Relaxed crystal structures

Sc4SiSe3 (I4/mmm), relaxed in r2SCAN:
{"group": "I4/mmm", "cell": {"a": 5.449, "c": 11.011}, "sites": [["Sc", "4c", 0, 0.5, 0], ["Sc", "4e", 0, 0, 0.2375], ["Si", "2a", 0, 0, 0], ["Se", "2b", 0, 0, 0.5], ["Se", "4d", 0, 0.5, 0.25]]}

La4GeSe3 (I4/mmm), relaxed in PBEsol:
{"group": "I4/mmm", "cell": {"a": 6.056, "c": 12.16}, "sites": [["La", "4c", 0, 0.5, 0], ["La", "4e", 0, 0, 0.2478], ["Ge", "2a", 0, 0, 0], ["Se", "2b", 0, 0, 0.5], ["Se", "4d", 0, 0.5, 0.25]]}

Y4GeSe3 (I4/mmm), relaxed in PBEsol:
{"group": "I4/mmm", "cell": {"a": 5.715, "c": 11.488}, "sites": [["Y", "4c", 0, 0.5, 0], ["Y", "4e", 0, 0, 0.2441], ["Ge", "2a", 0, 0, 0], ["Se", "2b", 0, 0, 0.5], ["Se", "4d", 0, 0.5, 0.25]]}

Lu4GeSe3 (I4/mmm), relaxed in r2SCAN:
{"group": "I4/mmm", "cell": {"a": 5.637, "c": 11.354}, "sites": [["Lu", "4c", 0, 0.5, 0], ["Lu", "4e", 0, 0, 0.2406], ["Ge", "2a", 0, 0, 0], ["Se", "2b", 0, 0, 0.5], ["Se", "4d", 0, 0.5, 0.25]]}
